Relaxed crystal structures

BaCu4Ge2 (R-3m), relaxed in r2SCAN:
{"group": "R-3m", "cell": {"a": 4.134, "c": 25.524}, "sites": [["Ba", "3a", 0, 0, 0], ["Cu", "6c", 0, 0, 0.1447], ["Cu", "6c", 0, 0, 0.4494], ["Ge", "6c", 0, 0, 0.2411]]}
